Relaxed structures: amorphous SiO2/HfO2 with an oxide layer of 50% Ga and 50% La

Each slab has the added oxide between SiO2 below and HfO2 above. Learned potentials melted, quenched and relaxed it. DFT then relaxed only its middle, for up to 12 steps.

A slab (Ga4Hf24La4O108Si24), relaxed in r2SCAN:
164
Lattice="10.5 0 0 0 10.5 0 0 0 29" pbc="T T F"
O 0.461 9.756 5.139
O 0.655 1.933 5.244
O 9.621 7.134 5.334
O 3.019 0.403 5.572
O 9.746 4.379 5.638
Si 1.363 0.512 5.748
Si 9.87 8.713 5.832
O 8.379 9.39 5.822
Si 10.28 2.947 6.229
Si 9.252 5.818 6.282
O 5.738 10.232 6.252
Si 4.124 10.233 6.629
O 7.651 5.815 6.687
O 3.642 8.702 6.69
O 8.962 2.128 6.767
O 4.944 6.432 6.765
Si 7.14 9.61 6.879
O 2.16 6.698 7.228
O 0.056 8.493 7.285
O 1.25 0.537 7.365
Si 3.674 7.267 7.4
O 0.745 3.134 7.545
Si 6.43 6.566 7.48
O 6.796 8.162 7.543
O 10.139 5.967 7.638
O 3.983 3.666 7.707
Si 0.728 7.141 7.881
O 7.773 0.113 7.993
O 4.055 0.388 8.123
Si 8.644 1.46 8.219
Si 0.999 1.764 8.401
O 6.143 5.999 9.002
O 3.961 7.389 8.996
O 10.045 1.349 9.057
O 7.667 2.425 9.104
Si 4.121 3.716 9.213
Si 3.204 0.382 9.521
O 2.217 1.713 9.463
O 0.802 7.408 9.456
O 2.413 9.488 9.653
Si 5.274 7.043 9.926
O 5.224 2.895 10.057
O 3.169 4.658 10.145
O 6.047 8.41 10.233
Si 6.665 2.143 10.331
O 6.565 0.513 10.506
Si 1.58 8.371 10.48
O 3.939 0.606 10.949
Si 6.607 9.557 11.222
Si 3.203 5.832 11.289
O 4.778 6.268 11.264
O 2.455 7.276 11.313
O 0.621 9.207 11.463
O 7.19 2.714 11.751
O 7.992 9.134 11.87
Ga 9.674 8.584 12.343
Si 4.395 0.37 12.491
O 5.498 9.622 12.467
O 2.476 5.124 12.581
O 9.416 6.836 12.588
O 0.619 2.992 12.892
O 5.284 1.577 13.14
Si 6.879 2.007 13.193
Si 1.893 3.761 13.421
O 3.165 10.417 13.42
O 7.797 0.779 13.55
O 3.042 2.656 13.585
La 0.94 0.896 13.724
O 9.033 4.677 13.852
Si 8.636 6.258 13.877
O 7.016 6.509 13.874
O 10.016 9.445 13.983
O 4.043 6.827 14.191
O 6.997 3.096 14.413
Ga 2.401 6.174 14.391
La 7.282 9.264 14.522
O 1.855 4.545 14.884
Si 8.411 3.704 14.982
Ga 5.631 6.373 15.104
O 9.109 7.167 15.168
O 1.504 7.495 15.194
La 3.555 8.941 15.312
O 9.422 2.479 15.456
La 3.959 2.631 15.658
O 1.494 2.112 15.82
O 5.704 8.098 15.834
Hf 10.392 8.58 15.786
O 1.417 10.021 16.044
O 4.961 0.38 16.064
O 5.102 4.908 16.104
O 8.189 4.688 16.203
O 8.628 9.76 16.311
Si 0.146 2.534 16.547
O 0.125 3.963 17.304
O 10.352 1.411 17.791
O 3.296 3.859 17.833
O 3.369 9.176 17.8
O 3.32 1.223 17.944
O 3.284 6.389 17.941
O 10.465 9.129 17.934
Hf 5.015 0.006 18.032
O 6.892 6.292 17.984
O 10.387 6.361 17.96
O 6.935 0.854 18.054
O 6.808 3.775 18.099
Hf 8.6 4.998 18.084
Hf 1.689 10.308 18.126
Hf 5.14 5.011 18.162
Hf 8.761 10.437 18.151
Hf 1.621 5.091 18.253
O 5.361 8.807 19.189
O 8.441 8.806 19.306
O 8.883 3.47 19.393
Hf 3.443 7.737 19.381
Hf 6.907 2.375 19.477
Hf 3.29 2.531 19.488
Hf 6.885 7.527 19.512
Hf 10.381 7.678 19.46
O 1.451 3.583 19.6
O 1.69 8.813 19.611
Ga 10.405 2.383 19.693
O 5.017 3.575 19.694
O 1.509 1.048 19.867
O 5.077 1.067 19.87
O 8.711 1.053 19.949
O 1.591 6.303 19.92
O 5.082 6.329 19.908
O 8.653 6.298 19.931
O 3.358 2.206 21.58
O 6.86 2.207 21.581
O 10.361 2.205 21.583
O 3.361 7.456 21.578
O 6.863 7.458 21.577
O 10.363 7.458 21.576
O 3.361 4.93 21.776
O 6.859 4.929 21.775
O 10.358 4.929 21.777
O 3.36 10.179 21.773
O 6.862 10.181 21.775
O 10.36 10.178 21.777
Hf 1.61 0.793 22.065
Hf 5.111 0.794 22.062
Hf 8.612 0.795 22.066
Hf 1.609 6.043 22.061
Hf 5.11 6.045 22.062
Hf 8.608 6.043 22.063
Hf 3.36 3.457 23.165
Hf 6.858 3.457 23.165
Hf 10.359 3.457 23.167
Hf 3.36 8.707 23.163
Hf 6.861 8.708 23.163
Hf 10.36 8.705 23.164
O 1.61 2.162 23.538
O 5.109 2.161 23.535
O 8.611 2.163 23.538
O 1.609 7.412 23.532
O 5.112 7.413 23.533
O 8.61 7.412 23.534
O 1.61 4.603 23.588
O 5.109 4.603 23.59
O 8.606 4.603 23.591
O 1.611 9.853 23.59
O 5.11 9.853 23.587
O 8.61 9.854 23.592

A slab (Ga4Hf24La4O108Si24), relaxed in r2SCAN:
164
Lattice="10.5 0 0 0 10.5 0 0 0 29" pbc="T T F"
O 3.448 8.718 5.131
O 0.634 7.739 5.285
O 6.03 9.548 5.26
O 8.596 8.468 5.619
O 4.009 0.845 5.727
Si 4.506 9.771 5.842
O 7.993 0.663 5.892
Si 2.166 7.961 5.856
O 9.42 3.087 6.01
Si 7.485 9.611 6.033
O 9.349 5.873 6.102
O 2.666 6.396 6.083
O 3.148 3.468 6.194
Si 9.773 7.464 6.175
O 10.472 0.589 6.276
Si 9.185 1.55 6.57
Si 3.411 1.947 6.789
Si 9.834 4.478 6.816
Si 2.521 4.906 6.791
O 0.948 4.583 6.965
O 1.863 9.152 6.971
Si 1.078 0.036 7.332
O 2.069 1.305 7.448
O 4.611 9.432 7.439
O 7.209 9.273 7.596
O 10.144 7.732 7.752
O 4.399 2.02 8.087
O 3.348 5.159 8.148
O 8.902 1.745 8.17
O 9.188 4.302 8.304
Si 5.838 8.989 8.394
O 0.243 10.16 8.672
O 5.655 7.423 8.783
Si 0.443 8.436 8.942
O 1.783 7.416 9.086
Si 9.209 2.949 9.221
Si 2.671 6.047 9.421
Si 4.635 1.09 9.503
O 5.534 10.168 9.493
O 0.059 2.538 9.949
O 6.209 5.215 10.111
O 3.195 0.9 10.208
Si 5.464 6.638 10.17
O 8.024 3.235 10.293
O 10.156 8.377 10.335
O 1.857 5.018 10.378
O 3.884 6.506 10.373
O 5.614 1.924 10.525
Si 7.224 4.39 11.065
La 1.328 1.431 11.309
O 6.016 7.559 11.373
O 8.26 5.456 11.703
Si 1.402 5.201 11.94
Si 10.457 8.08 11.891
O 0.634 6.627 11.987
Si 6.037 2.059 12.068
O 6.362 3.671 12.264
O 0.596 3.874 12.379
O 0.802 9.306 12.534
O 7.405 1.343 12.633
O 9.007 7.878 12.62
O 4.744 1.714 12.986
Si 8.387 6.414 12.982
Si 5.84 7.768 12.956
O 2.541 5.379 13.092
O 6.021 9.267 13.497
O 6.911 6.702 13.646
O 4.371 7.415 13.609
O 2.111 1.793 13.792
O 9.888 1 13.97
Si 8.328 1.468 14
O 9.302 5.731 14.114
Si 3.663 1.462 14.191
O 8.386 3.021 14.513
O 3.468 10.355 14.497
La 0.347 3.481 14.603
La 1.033 9.81 14.748
Hf 2.961 6.31 14.771
Ga 4.668 9.016 14.813
O 1.069 7.327 15.013
O 7.472 0.761 15.202
O 4.276 2.201 15.47
La 6.199 3.38 15.554
O 4.786 5.47 15.589
Hf 9.812 6.775 15.73
O 9.05 8.647 15.735
O 2.345 4.672 15.805
O 3.423 8.125 15.945
O 6.083 8.453 16.016
Ga 7.512 9.613 15.957
Ga 6.062 6.62 16.269
O 10.224 4.955 16.497
O 7.66 5.779 16.634
Hf 3.305 4.611 17.538
O 7.598 2.956 17.712
O 5.08 3.607 17.696
O 2.024 10.094 17.651
O 7.253 10.413 17.689
O 2.51 2.705 17.831
O 2.359 6.552 17.782
O 10.106 2.76 17.906
Hf 8.913 4.567 17.938
O 4.996 6.724 17.865
O 9.885 7.047 17.926
O 4.527 10.182 17.926
Hf 3.474 8.324 17.971
O 9.689 9.814 18.157
Ga 3.32 1.084 18.292
Hf 8.676 1.267 18.363
Si 9.133 8.327 18.643
O 7.582 8.092 19.005
Hf 6.131 3.231 19.337
O 2.107 4.685 19.335
O 7.396 4.966 19.338
Hf 1.054 6.455 19.331
Hf 6.005 10.228 19.3
Hf 1.046 2.928 19.359
Hf 0.956 10.026 19.398
Hf 6.136 6.536 19.483
O 2.09 8.3 19.547
O 4.813 1.456 19.704
O 10.111 4.839 19.678
O 2.091 1.172 19.761
O 7.321 1.387 19.763
O 4.963 8.399 19.815
O 10.076 1.24 19.887
O 4.913 4.886 19.934
O 10.088 8.277 19.968
O 0.766 3.097 21.522
O 6.016 3.087 21.523
O 0.768 6.585 21.517
O 6.018 6.589 21.52
O 0.768 10.088 21.521
O 6.019 10.083 21.522
O 3.491 3.086 21.716
O 8.739 3.091 21.713
O 3.493 6.586 21.713
O 8.742 6.589 21.71
O 3.492 10.085 21.713
O 8.744 10.092 21.715
Hf 4.607 1.336 22.006
Hf 9.857 1.342 22.006
Hf 4.608 4.838 22.006
Hf 9.859 4.84 22.003
Hf 4.611 8.336 22.006
Hf 9.859 8.338 22.001
Hf 2.022 3.088 23.104
Hf 7.273 3.088 23.106
Hf 2.023 6.586 23.102
Hf 7.276 6.587 23.103
Hf 2.024 10.085 23.104
Hf 7.274 10.086 23.105
O 0.73 1.344 23.475
O 3.17 1.335 23.529
O 5.979 1.337 23.476
O 8.42 1.339 23.531
O 0.731 4.844 23.479
O 3.173 4.837 23.529
O 5.982 4.841 23.476
O 8.423 4.839 23.529
O 0.732 8.337 23.473
O 3.172 8.336 23.53
O 5.983 8.338 23.48
O 8.424 8.337 23.526

A slab (Ga4Hf24La4O108Si24), relaxed in r2SCAN:
164
Lattice="10.5 0 0 0 10.5 0 0 0 29" pbc="T T F"
O 6.463 9.793 5.338
O 0.962 0.732 5.391
O 8.982 10.395 5.399
O 3.79 0.089 5.62
O 9.45 2.54 5.64
O 8.366 7.775 5.576
O 7.145 3.904 5.719
O 9.337 5.275 5.949
Si 7.912 9.303 5.917
Si 9.97 1.032 5.999
O 4.889 5.607 6.022
O 4.597 8.189 6.066
Si 5.062 9.721 6.176
Si 2.286 0.317 6.255
O 4.737 3.018 6.262
Si 8.681 3.822 6.287
Si 5.747 4.28 6.454
Si 9.066 6.73 6.631
Si 4.341 6.861 6.927
O 0.046 7.358 6.961
O 1.889 9.407 6.967
O 2.49 1.681 7.129
O 2.732 6.909 7.272
Si 3.699 2.698 7.452
Si 1.471 7.931 7.524
O 9.979 0.842 7.615
O 7.829 9.237 7.551
O 5.452 10.163 7.715
O 8.748 3.639 7.906
O 8.011 6.479 7.89
O 3.157 4.156 7.992
O 6.177 4.528 8.004
O 5.326 6.929 8.236
O 0.675 4.201 8.631
Si 6.609 5.971 8.611
Si 6.807 9.943 8.605
O 4.516 2.015 8.671
O 7.736 0.698 9.094
Si 9.372 0.766 9.121
O 1.262 8.107 9.104
Si 9.738 3.69 9.188
Si 2.157 4.172 9.263
O 9.765 2.187 9.826
O 9.982 9.956 9.908
O 3.01 0.257 9.974
Si 3.627 1.756 9.981
O 2.358 2.758 10.035
O 6.351 9.206 10.022
O 6.738 5.941 10.188
Si 0.392 8.66 10.332
O 9.418 4.784 10.35
O 2.473 5.332 10.357
O 10.046 7.385 10.897
O 4.65 2.029 11.15
O 1.507 9.093 11.444
Si 2.797 10.074 11.419
Si 9.848 5.882 11.466
Si 5.894 9.35 11.605
O 4.21 9.286 11.751
Si 2.401 5.358 11.999
O 6.388 0.34 12.073
O 6.819 3.123 12.101
Si 5.86 1.869 12.191
La 6.416 5.406 12.245
O 0.731 5.35 12.282
O 2.615 0.691 12.544
O 3.103 3.977 12.563
O 8.742 5.804 12.652
O 3.08 6.595 12.714
O 6.293 8.242 12.723
O 4.963 1.976 13.621
O 9.589 8.91 13.748
Si 3.92 3.305 13.834
O 10.442 1.088 14.021
Ga 1.882 1.178 14.117
O 5.007 4.494 14.174
La 3.744 8.338 14.189
Si 10.495 9.955 14.499
La 9.91 4.943 14.565
O 2.715 2.665 14.728
O 1.612 9.849 14.724
O 7.363 0.614 14.799
O 7.905 3.534 14.905
La 7.714 8.637 15.135
Ga 5.691 1.106 15.43
Hf 8.899 1.757 15.41
O 4.936 6.968 15.413
Ga 6.278 4.162 15.536
O 4.678 10.091 15.55
O 9.286 6.713 15.717
O 10.337 3.16 15.917
O 9.701 10.18 15.934
O 5.243 2.776 16.118
O 6.381 5.261 16.982
O 6.284 0.765 17.293
O 8.664 1.65 17.414
Hf 4.849 6.633 17.361
O 6.045 8.37 17.39
O 3.458 8.306 17.482
O 3.78 4.748 17.622
O 8.789 4.761 17.639
O 8.589 8.453 17.586
O 0.642 1.264 17.701
O 3.604 1.319 17.694
Hf 9.729 6.636 17.669
Hf 4.758 10.003 17.751
Ga 4.553 2.975 17.86
O 0.784 5.277 17.909
O 0.62 8.137 17.905
Hf 10.1 3.18 17.977
Hf 10.085 10.005 18.016
O 6.173 3.087 18.846
Hf 7.288 1.309 18.981
Hf 7.288 4.82 18.974
Hf 2.123 1.315 19.093
Hf 2.352 4.744 19.074
Hf 7.204 8.316 19.083
Hf 2.248 8.412 19.09
O 6.097 6.523 19.151
O 1.066 3.118 19.329
O 6.134 10.044 19.391
O 1.013 10.057 19.445
O 3.134 6.588 19.526
O 8.693 6.613 19.483
O 3.488 10.016 19.504
O 8.717 10.209 19.483
O 8.674 3.046 19.55
O 3.514 3.05 19.566
O 2.268 1.327 21.203
O 7.521 1.333 21.189
O 2.268 4.817 21.21
O 7.521 4.829 21.189
O 2.271 8.315 21.203
O 7.523 8.327 21.186
O 4.791 1.329 21.387
O 10.046 1.329 21.399
O 4.793 4.827 21.392
O 10.046 4.827 21.402
O 4.795 8.325 21.383
O 10.049 8.33 21.394
Hf 3.674 3.077 21.689
Hf 8.93 3.079 21.681
Hf 3.676 6.575 21.688
Hf 8.932 6.579 21.677
Hf 3.678 10.075 21.68
Hf 8.933 10.079 21.678
Hf 1.013 1.325 22.79
Hf 6.262 1.33 22.772
Hf 1.011 4.824 22.794
Hf 6.265 4.83 22.774
Hf 1.013 8.324 22.788
Hf 6.264 8.329 22.769
O 7.552 3.083 23.146
O 7.553 6.583 23.141
O 7.552 10.08 23.139
O 2.304 3.07 23.167
O 5.113 3.079 23.208
O 10.361 3.076 23.218
O 2.304 6.574 23.162
O 5.114 6.582 23.208
O 10.361 6.579 23.214
O 2.305 10.07 23.151
O 5.113 10.079 23.202
O 10.362 10.077 23.215

A slab (Ga4Hf24La4O108Si24), relaxed in r2SCAN:
164
Lattice="10.5 0 0 0 10.5 0 0 0 29" pbc="T T F"
O 3.967 4.629 5.118
O 3.258 1.998 5.353
O 1.226 3.705 5.409
O 4.621 7.228 5.451
Si 2.859 3.557 5.713
O 6.643 5.344 5.781
Si 5.016 5.669 5.865
O 6.356 9.007 6.115
O 9.648 1.973 6.181
O 9.304 4.615 6.161
O 8.404 7.239 6.219
O 3.869 9.921 6.17
O 8.76 9.915 6.342
Si 10.417 3.417 6.391
Si 4.815 8.59 6.385
Si 8.084 5.656 6.546
Si 3.644 0.997 6.6
Si 7.81 8.662 6.747
Si 8.967 0.831 7.13
O 5.014 1.647 7.188
O 2.965 3.715 7.324
O 4.716 5.544 7.443
O 2.458 1.23 7.742
O 7.546 1.38 7.688
O 0.539 3.223 7.91
O 4.599 8.04 7.914
O 2.336 6.853 8.098
O 8.011 5.58 8.174
Si 6.07 1.26 8.335
Si 2.073 2.758 8.276
Si 3.93 6.607 8.34
O 9.85 0.458 8.424
O 7.625 8.585 8.38
O 5.637 10.237 8.704
O 10.43 6.488 8.898
O 0.984 8.976 8.99
Si 1.238 7.38 9.193
Si 6.309 8.899 9.303
O 5.924 2.408 9.426
Si 9.049 5.786 9.408
Si 0.135 10.216 9.632
O 2.68 3.089 9.723
O 4.165 6.264 9.883
O 9.405 4.326 10.01
O 0.971 0.974 10.255
O 8.286 6.599 10.563
O 1.827 7.096 10.676
O 6.001 8.369 10.704
O 9.767 9.578 10.872
Si 6.13 2.451 11.01
Si 3.195 6.373 11.214
Si 3.131 3.328 11.257
O 6.396 0.921 11.439
O 7.433 3.285 11.428
Si 8.979 3.807 11.486
O 4.719 3.031 11.609
Si 0.797 1.65 11.748
O 2.852 4.849 11.669
O 10.041 2.671 11.853
O 2.189 2.354 12.116
Si 7.899 6.292 12.136
O 6.369 5.798 12.411
O 3.876 7.123 12.419
O 8.938 5.059 12.529
Si 9.828 9.817 12.518
O 0.473 0.438 12.716
Si 6.843 0.441 12.932
O 7.874 7.709 12.894
O 8.372 10.41 12.947
Hf 5.69 7.725 13.005
O 5.857 9.747 13.357
O 10.277 8.728 13.606
O 6.728 1.737 13.909
La 5.357 3.905 14.313
O 3.023 9.2 14.315
O 3.451 2.795 14.534
Ga 1.39 8.56 14.625
O 6.069 7.308 14.887
O 1.162 1.622 14.996
O 1.075 6.8 14.996
La 8.177 8.702 15.277
La 4.283 0.124 15.396
Si 2.234 2.666 15.575
O 9.08 0.313 15.788
Hf 7.492 1.583 15.933
O 8.627 6.326 15.864
O 6.546 10.235 15.987
O 8.669 3.224 16.15
O 1.527 4.053 16.082
Hf 0.031 5.676 16.111
O 5.568 2.414 16.227
O 5.395 4.981 16.243
Ga 0.28 0.684 16.264
Ga 6.767 6.18 16.328
O 1.008 9.438 16.337
O 2.753 1.964 17.016
O 3.75 9.492 17.506
O 0.425 7.008 17.634
O 6.676 7.42 17.726
O 0.055 1.851 17.807
O 7.285 4.784 17.863
O 7.313 1.99 17.963
Hf 5.563 3.605 17.963
O 10.49 4.595 17.956
O 3.579 7.082 17.99
Hf 1.942 8.394 17.988
Hf 8.826 3.443 18.22
Hf 1.714 3.466 18.271
O 3.62 4.106 18.257
Ga 5.151 8.389 18.303
O 1.5 10.052 19.041
O 5.747 10.012 19.093
La 3.641 0.754 19.201
O 8.851 10.228 19.208
Hf 7.185 0.743 19.548
Hf 10.482 0.746 19.548
Hf 3.653 5.844 19.541
Hf 0 6.147 19.52
Hf 7.189 6.231 19.487
O 5.507 4.988 19.592
O 5.461 2.222 19.733
O 8.825 4.927 19.742
O 1.762 4.963 19.686
O 1.721 2.203 19.87
O 8.867 7.428 19.942
O 1.757 7.532 19.892
O 8.918 2.242 19.956
O 5.308 7.471 19.974
O 0.093 1.089 21.585
O 3.597 1.089 21.59
O 7.094 1.091 21.588
O 0.095 6.338 21.586
O 3.597 6.339 21.588
O 7.09 6.34 21.59
O 0.097 3.614 21.781
O 3.598 3.616 21.781
O 7.092 3.617 21.782
O 0.095 8.866 21.781
O 3.598 8.866 21.782
O 7.093 8.868 21.78
Hf 1.847 2.501 22.069
Hf 5.345 2.499 22.073
Hf 8.844 2.501 22.07
Hf 5.346 7.749 22.071
Hf 1.845 7.752 22.067
Hf 8.844 7.752 22.07
Hf 0.097 5.086 23.169
Hf 3.597 5.086 23.172
Hf 7.094 5.085 23.174
Hf 0.096 10.339 23.17
Hf 3.598 10.335 23.173
Hf 7.096 10.337 23.172
O 1.842 1.132 23.542
O 5.349 1.13 23.548
O 8.847 1.13 23.545
O 1.843 6.38 23.539
O 5.345 6.379 23.546
O 8.847 6.377 23.54
O 1.848 3.938 23.596
O 5.344 3.936 23.603
O 8.845 3.936 23.596
O 1.848 9.19 23.594
O 5.346 9.187 23.599
O 8.844 9.188 23.596

A slab (Ga4Hf24La4O108Si24), relaxed in r2SCAN:
164
Lattice="10.5 0 0 0 10.5 0 0 0 29" pbc="T T F"
O 2.502 4.258 5.011
O 5.231 5.897 5.233
O 10.445 3.09 5.429
Si 3.899 4.96 5.66
O 7.493 2.953 5.855
O 7.966 6.501 5.89
Si 1.437 3.488 6.024
O 4.702 3.563 5.988
Si 9.06 3.06 6.37
Si 6.396 6.218 6.377
O 0.376 6.528 6.402
O 3.147 6.063 6.633
O 2.119 2.193 6.688
Si 6.14 3.351 6.737
Si 9.309 6.097 6.772
O 9.16 4.525 7.014
O 5.918 7.503 7.233
O 6.425 4.864 7.314
Si 1.668 5.991 7.323
O 9.197 1.808 7.403
O 1.319 4.409 7.384
O 5.834 2.175 7.807
O 5.696 10.062 7.971
O 3.481 0.656 8.053
Si 2.323 1.757 8.24
O 9.209 6.753 8.221
Si 6.169 8.598 8.392
Si 5.029 0.92 8.471
O 7.749 8.847 8.584
O 0.892 1.212 8.762
O 1.892 6.64 8.803
Si 9.854 1.72 8.885
O 2.944 2.764 9.368
Si 8.656 7.747 9.375
O 10.055 3.153 9.679
O 5.314 8.196 9.718
O 9.098 0.713 9.903
O 5.03 1.261 10.074
Si 2.48 6.107 10.194
O 4.119 5.808 10.258
O 9.666 8.649 10.29
O 7.711 6.876 10.367
Si 3.637 2.007 10.659
O 1.562 4.89 10.69
Si 4.393 7.378 10.742
O 2.745 7.625 10.805
Si 0.145 4.088 10.886
O 2.613 0.796 11.028
Si 9.421 10.082 11.049
O 9.58 5.272 11.067
Si 8.057 5.699 11.438
O 7.066 4.458 11.46
O 4.136 2.873 11.867
O 8.123 10.097 12.027
O 0.242 10.432 11.956
O 0.364 3.182 12.235
Si 1.84 0.166 12.282
La 6.315 2.501 12.317
O 4.756 7.742 12.287
O 2.459 9.239 12.715
O 8.129 6.394 12.935
Si 3.402 8.025 13.194
O 5.831 0.215 13.31
O 2.567 6.62 13.28
Si 7.369 10.24 13.514
O 2.04 1.04 13.625
Si 0.472 3.622 13.823
O 10.124 5.009 13.872
Si 8.653 5.536 14.199
O 8.122 0.962 14.288
O 1.953 4.192 14.252
O 5.251 2.837 14.422
O 7.572 8.898 14.363
O 7.593 4.326 14.451
Si 2.405 5.705 14.611
O 3.857 8.493 14.685
La 4.044 0.731 14.937
O 10.355 2.6 14.881
La 0.226 0.194 15.127
Hf 5.651 4.643 15.141
O 3.883 5.662 15.304
O 8.862 6.347 15.6
O 1.575 6.54 15.703
O 6.214 6.689 15.723
Hf 7.669 8.109 16.133
O 9.713 8.679 16.085
La 8.145 2.365 16.196
O 2.255 0.077 16.298
Ga 0.002 7.076 16.343
Hf 4.506 7.591 16.391
O 5.86 9.13 16.583
O 6.064 3.93 16.805
O 9.721 0.819 17.039
O 4.359 0.885 18
O 7.226 1.054 18
O 4.616 6.341 18
O 0.045 6.511 18.072
O 3.754 8.732 18.093
Ga 2.41 10.127 18.084
O 7.914 8.905 18.169
O 7.686 6.111 18.294
O 7.928 3.574 18.404
O 0.731 9.216 18.434
Ga 9.504 10.038 18.41
O 0.687 3.785 18.465
O 3.997 3.776 18.508
Hf 5.877 10.159 18.463
Hf 5.954 4.844 18.657
Ga 2.366 4.539 18.925
Hf 9.405 4.946 18.867
O 2.196 1.018 19.361
O 2.338 6.22 19.589
O 9.442 0.968 19.69
Hf 4.124 2.088 19.69
Hf 7.614 2.071 19.783
Hf 4.093 7.418 19.76
Hf 7.668 7.464 19.83
Hf 0.656 7.643 19.792
Hf 0.591 2.189 19.863
O 5.865 8.755 20.041
O 5.848 0.945 20.117
O 5.936 3.444 20.177
O 5.88 6.246 20.16
O 9.385 6.228 20.31
O 9.383 8.742 20.261
O 2.363 3.334 20.382
O 9.423 3.451 20.353
O 2.429 8.613 20.354
O 0.636 2.288 21.936
O 4.134 2.288 21.936
O 7.636 2.29 21.935
O 0.637 7.538 21.938
O 4.135 7.538 21.939
O 7.639 7.539 21.938
O 0.642 4.815 22.133
O 4.14 4.814 22.132
O 7.641 4.817 22.13
O 0.64 10.064 22.132
O 4.139 10.064 22.132
O 7.64 10.065 22.129
Hf 2.39 3.7 22.422
Hf 5.891 3.701 22.42
Hf 9.39 3.702 22.42
Hf 2.389 8.95 22.424
Hf 5.89 8.952 22.421
Hf 9.389 8.951 22.422
Hf 0.64 1.037 23.52
Hf 4.141 1.037 23.52
Hf 7.641 1.038 23.519
Hf 0.642 6.286 23.523
Hf 4.142 6.285 23.523
Hf 7.642 6.286 23.522
O 2.386 2.33 23.895
O 5.888 2.331 23.891
O 9.387 2.331 23.892
O 2.393 5.138 23.947
O 5.893 5.139 23.946
O 9.391 5.14 23.946
O 2.387 7.58 23.898
O 5.888 7.581 23.894
O 9.39 7.581 23.895
O 2.391 10.389 23.946
O 5.892 10.39 23.945
O 9.39 10.389 23.946

A slab (Ga4Hf24La4O108Si24), relaxed in r2SCAN:
164
Lattice="10.5 0 0 0 10.5 0 0 0 29" pbc="T T F"
O 4.016 4.548 5.238
O 9.2 5.596 5.31
O 5.059 8.904 5.318
O 6.581 5.103 5.444
O 1.372 5.433 5.357
O 3.246 7.139 5.417
O 7.426 7.683 5.483
O 5.934 2.507 5.601
O 7.062 10.428 5.556
O 8.515 2.015 5.705
O 2.529 9.743 5.696
Si 2.9 5.617 5.825
O 0.161 3.307 5.878
Si 5.436 4.038 5.909
Si 7.759 6.128 5.892
O 0.315 0.647 6.008
Si 0.003 4.905 6.031
Si 3.629 8.592 5.989
Si 6.535 8.962 5.985
Si 7.073 1.446 6.135
Si 9.963 1.967 6.407
Si 1.467 10.311 6.781
O 5.168 4.098 7.524
O 2.956 5.472 7.45
O 7.894 6.068 7.503
O 0.84 8.974 7.499
O 10.377 5.223 7.63
O 3.792 8.636 7.625
O 6.391 8.9 7.624
O 7.075 1.338 7.754
O 2.117 0.875 7.854
O 9.82 1.981 8.027
O 5.305 6.587 7.984
Si 4.356 5.309 8.249
O 4.625 1.343 8.333
Si 5.158 8.145 8.366
Si 9.157 5.873 8.483
Si 10.399 8.78 8.818
O 9.583 7.412 8.854
Si 3.197 1.082 9.047
Si 6.074 1.426 9.027
O 9.421 10.078 9.039
Si 9.688 1.162 9.43
O 8.839 4.977 9.73
O 4.043 5.093 9.816
O 3.235 10.099 9.802
O 6.299 2.838 9.879
O 5.333 8.193 9.961
O 0.91 8.686 10.088
O 6.15 0.289 10.156
O 3.023 2.104 10.245
O 8.57 1.802 10.419
O 0.421 1.055 10.515
Si 2.258 9.245 10.714
Si 7.371 2.724 11.111
Si 8.929 5.229 11.325
O 3.066 7.991 11.321
Si 4.705 7.874 11.402
Si 3.993 5.062 11.45
O 8.699 6.781 11.668
O 7.852 4.11 11.796
O 10.4 4.8 11.828
O 4.905 6.366 11.915
O 2.483 5.327 11.996
La 7.286 10.027 12.036
Si 0.475 0.471 12.054
La 4.325 1.635 12.058
O 1.933 10.134 12.08
O 4.565 3.783 12.187
O 9.861 9.776 12.238
O 6.785 1.808 12.293
O 5.13 8.98 12.482
Ga 9.727 7.864 12.741
Si 1.079 5.375 12.785
O 0.82 6.999 13.069
O 0.608 1.57 13.201
O 8.229 8.391 13.705
La 2.949 8.568 14.006
O 1.06 4.43 14.099
O 6.665 0.274 14.34
O 3.788 0.79 14.389
Ga 0.17 2.885 14.442
O 8.96 2.765 14.951
Ga 8.072 1.234 15.145
Si 8.645 8.686 15.244
O 10.006 7.82 15.463
O 4.618 8.915 15.522
O 1.587 9.97 15.47
O 9.045 10.237 15.528
Ga 2.436 1.1 15.634
Hf 5.335 0.21 15.778
O 2.292 7.396 15.978
O 1.056 2.248 16.122
O 7.528 8.111 16.264
O 6.877 1.693 16.568
Hf 0.88 8.581 16.668
O 3.877 1.376 16.869
La 4.175 7.714 17.486
O 5.879 9.655 17.839
O 9.423 3.988 17.926
O 5.783 4.026 17.968
O 9.632 9.099 18.035
Hf 0.49 2.638 18.102
Hf 7.596 2.819 18.072
O 2.357 9.061 18.05
O 2.433 3.481 18.228
Hf 7.663 8.208 18.212
Hf 4.318 2.591 18.427
O 9.107 1.557 18.618
O 6.17 6.902 18.588
O 0.984 0.917 19.009
O 0.831 6.077 19.126
O 6.24 1.768 19.153
O 3.876 6.074 19.193
O 8.605 6.795 19.224
O 3.893 1.032 19.608
Hf 5.771 5.242 19.589
Hf 9.558 5.2 19.589
Hf 9.668 10.326 19.559
Hf 2.325 4.962 19.651
Hf 2.424 10.106 19.683
Hf 5.706 10.426 19.671
O 7.669 9.508 19.943
O 7.623 4.097 19.964
O 0.594 3.648 20.095
O 4.203 9.049 20.14
O 4.241 3.785 20.165
O 0.685 9.167 20.252
O 2.419 5.046 21.769
O 5.921 5.047 21.768
O 9.419 5.046 21.767
O 2.418 10.298 21.78
O 5.921 10.297 21.778
O 9.418 10.297 21.783
O 2.42 2.517 21.967
O 5.917 2.518 21.968
O 9.418 2.518 21.969
O 2.419 7.772 21.973
O 5.918 7.771 21.972
O 9.419 7.771 21.973
Hf 0.669 3.632 22.25
Hf 4.168 3.631 22.252
Hf 7.667 3.633 22.25
Hf 0.669 8.885 22.265
Hf 4.17 8.884 22.262
Hf 7.669 8.885 22.264
Hf 2.418 1.048 23.362
Hf 5.918 1.046 23.361
Hf 9.417 1.05 23.364
Hf 2.418 6.293 23.355
Hf 5.918 6.293 23.355
Hf 9.418 6.292 23.355
O 0.668 4.997 23.725
O 4.17 4.997 23.725
O 7.671 4.998 23.725
O 4.173 10.25 23.736
O 0.67 10.252 23.74
O 7.667 10.251 23.739
O 0.669 2.194 23.779
O 4.167 2.192 23.783
O 7.666 2.194 23.78
O 0.669 7.438 23.784
O 4.167 7.438 23.785
O 7.666 7.438 23.783
